Relaxed crystal structures

Zr3NiSb7 (Pnma), relaxed in r2SCAN:
{"group": "Pnma", "cell": {"a": 17.615, "b": 3.954, "c": 14.441}, "sites": [["Zr", "4c", 0.1077, 0.25, 0.0897], ["Zr", "4c", 0.1294, 0.25, 0.5293], ["Zr", "4c", 0.1534, 0.25, 0.809], ["Ni", "4c", 0.0619, 0.25, 0.3112], ["Sb", "4c", 0.2089, 0.25, 0.3132], ["Sb", "4c", 0.2527, 0.25, 0.9778], ["Sb", "4c", 0.272, 0.25, 0.6448], ["Sb", "4c", 0.4098, 0.25, 0.175], ["Sb", "4c", 0.4293, 0.25, 0.4391], ["Sb", "4c", 0.4625, 0.25, 0.9229], ["Sb", "4c", 0.4783, 0.25, 0.7028]]}

Zr3NiBi7 (Pnma), relaxed in r2SCAN:
{"group": "Pnma", "cell": {"a": 18.085, "b": 4.097, "c": 15.068}, "sites": [["Zr", "4c", 0.1074, 0.25, 0.0897], ["Zr", "4c", 0.1295, 0.25, 0.5302], ["Zr", "4c", 0.1536, 0.25, 0.8103], ["Ni", "4c", 0.0594, 0.25, 0.3101], ["Bi", "4c", 0.2075, 0.25, 0.315], ["Bi", "4c", 0.2524, 0.25, 0.9778], ["Bi", "4c", 0.2723, 0.25, 0.6468], ["Bi", "4c", 0.4036, 0.25, 0.1751], ["Bi", "4c", 0.4262, 0.25, 0.441], ["Bi", "4c", 0.4611, 0.25, 0.9229], ["Bi", "4c", 0.478, 0.25, 0.7017]]}

Zr3PdBi7 (Pnma), relaxed in r2SCAN:
{"group": "Pnma", "cell": {"a": 18.218, "b": 4.132, "c": 15.202}, "sites": [["Zr", "4c", 0.1074, 0.25, 0.0889], ["Zr", "4c", 0.1305, 0.25, 0.5323], ["Zr", "4c", 0.1528, 0.25, 0.812], ["Pd", "4c", 0.0619, 0.25, 0.3081], ["Bi", "4c", 0.2142, 0.25, 0.32], ["Bi", "4c", 0.2519, 0.25, 0.9808], ["Bi", "4c", 0.2728, 0.25, 0.6499], ["Bi", "4c", 0.4016, 0.25, 0.1764], ["Bi", "4c", 0.4251, 0.25, 0.4419], ["Bi", "4c", 0.4623, 0.25, 0.9277], ["Bi", "4c", 0.4803, 0.25, 0.6949]]}

Hf3NiSb7 (Pnma), relaxed in r2SCAN:
{"group": "Pnma", "cell": {"a": 17.418, "b": 3.942, "c": 14.437}, "sites": [["Hf", "4c", 0.1072, 0.25, 0.0894], ["Hf", "4c", 0.1294, 0.25, 0.5295], ["Hf", "4c", 0.1528, 0.25, 0.8093], ["Ni", "4c", 0.062, 0.25, 0.3112], ["Sb", "4c", 0.2103, 0.25, 0.3148], ["Sb", "4c", 0.2525, 0.25, 0.9779], ["Sb", "4c", 0.2723, 0.25, 0.6454], ["Sb", "4c", 0.408, 0.25, 0.1749], ["Sb", "4c", 0.429, 0.25, 0.4397], ["Sb", "4c", 0.4623, 0.25, 0.9232], ["Sb", "4c", 0.4778, 0.25, 0.7028]]}

Hf3PdSb7 (Pnma), relaxed in r2SCAN:
{"group": "Pnma", "cell": {"a": 17.553, "b": 3.966, "c": 14.651}, "sites": [["Hf", "4c", 0.1073, 0.25, 0.0868], ["Hf", "4c", 0.1303, 0.25, 0.5324], ["Hf", "4c", 0.1517, 0.25, 0.8112], ["Pd", "4c", 0.0644, 0.25, 0.31], ["Sb", "4c", 0.2172, 0.25, 0.3203], ["Sb", "4c", 0.252, 0.25, 0.9802], ["Sb", "4c", 0.2726, 0.25, 0.648], ["Sb", "4c", 0.4058, 0.25, 0.1765], ["Sb", "4c", 0.4283, 0.25, 0.4401], ["Sb", "4c", 0.4634, 0.25, 0.929], ["Sb", "4c", 0.4795, 0.25, 0.6951]]}

Hf3PtSb7 (Pnma), relaxed in r2SCAN:
{"group": "Pnma", "cell": {"a": 17.505, "b": 3.99, "c": 14.618}, "sites": [["Hf", "4c", 0.1078, 0.25, 0.0876], ["Hf", "4c", 0.1302, 0.25, 0.5321], ["Hf", "4c", 0.1518, 0.25, 0.811], ["Pt", "4c", 0.0638, 0.25, 0.3098], ["Sb", "4c", 0.2164, 0.25, 0.3167], ["Sb", "4c", 0.2526, 0.25, 0.9786], ["Sb", "4c", 0.2721, 0.25, 0.6464], ["Sb", "4c", 0.4064, 0.25, 0.1766], ["Sb", "4c", 0.4285, 0.25, 0.4406], ["Sb", "4c", 0.4629, 0.25, 0.9289], ["Sb", "4c", 0.4799, 0.25, 0.695]]}

Ti3PdSb7 (Pnma), relaxed in r2SCAN:
{"group": "Pnma", "cell": {"a": 17.078, "b": 3.848, "c": 14.521}, "sites": [["Ti", "4c", 0.1093, 0.25, 0.0859], ["Ti", "4c", 0.1303, 0.25, 0.536], ["Ti", "4c", 0.1502, 0.25, 0.8135], ["Pd", "4c", 0.0678, 0.25, 0.3089], ["Sb", "4c", 0.2228, 0.25, 0.3171], ["Sb", "4c", 0.2518, 0.25, 0.9806], ["Sb", "4c", 0.2706, 0.25, 0.6451], ["Sb", "4c", 0.4061, 0.25, 0.1788], ["Sb", "4c", 0.4281, 0.25, 0.4429], ["Sb", "4c", 0.4612, 0.25, 0.9318], ["Sb", "4c", 0.4781, 0.25, 0.6897]]}

Hf3NiAs7 (Pnma), relaxed in r2SCAN:
{"group": "Pnma", "cell": {"a": 16.263, "b": 3.658, "c": 13.268}, "sites": [["Hf", "4c", 0.1067, 0.25, 0.086], ["Hf", "4c", 0.1289, 0.25, 0.5303], ["Hf", "4c", 0.1514, 0.25, 0.8092], ["Ni", "4c", 0.0602, 0.25, 0.312], ["As", "4c", 0.2116, 0.25, 0.3158], ["As", "4c", 0.2544, 0.25, 0.9762], ["As", "4c", 0.2728, 0.25, 0.6467], ["As", "4c", 0.4098, 0.25, 0.1752], ["As", "4c", 0.4284, 0.25, 0.4372], ["As", "4c", 0.4634, 0.25, 0.9238], ["As", "4c", 0.4779, 0.25, 0.7027]]}

Hf3PdSb7 (P21/m), relaxed in r2SCAN:
{"group": "P2_1/m", "cell": {"a": 8.969, "b": 3.957, "c": 14.678, "beta": 101.44}, "sites": [["Hf", "2e", 0.2269, 0.25, 0.9411], ["Hf", "2e", 0.2531, 0.25, 0.4971], ["Hf", "2e", 0.3003, 0.25, 0.2189], ["Pd", "2e", 0.1316, 0.25, 0.7082], ["Sb", "2e", 0.436, 0.25, 0.7494], ["Sb", "2e", 0.5266, 0.25, 0.0842], ["Sb", "2e", 0.5192, 0.25, 0.4116], ["Sb", "2e", 0.184, 0.75, 0.3426], ["Sb", "2e", 0.1429, 0.75, 0.0745], ["Sb", "2e", 0.074, 0.75, 0.5821], ["Sb", "2e", 0.0458, 0.75, 0.8131]]}

Hf3PdSb7 (Pmm2), relaxed in r2SCAN:
{"group": "Pmm2", "cell": {"a": 7.646, "b": 3.938, "c": 8.739}, "sites": [["Hf", "1d", 0.5, 0.5, 0.256], ["Hf", "2e", 0.2526, 0, 0.7397], ["Pd", "1b", 0, 0.5, 0.3221], ["Sb", "2f", 0.1998, 0.5, -0.0024], ["Sb", "1c", 0.5, 0, 1], ["Sb", "2e", 0.2429, 0, 0.3927], ["Sb", "1b", 0, 0.5, 0.6333], ["Sb", "1d", 0.5, 0.5, 0.6068]]}
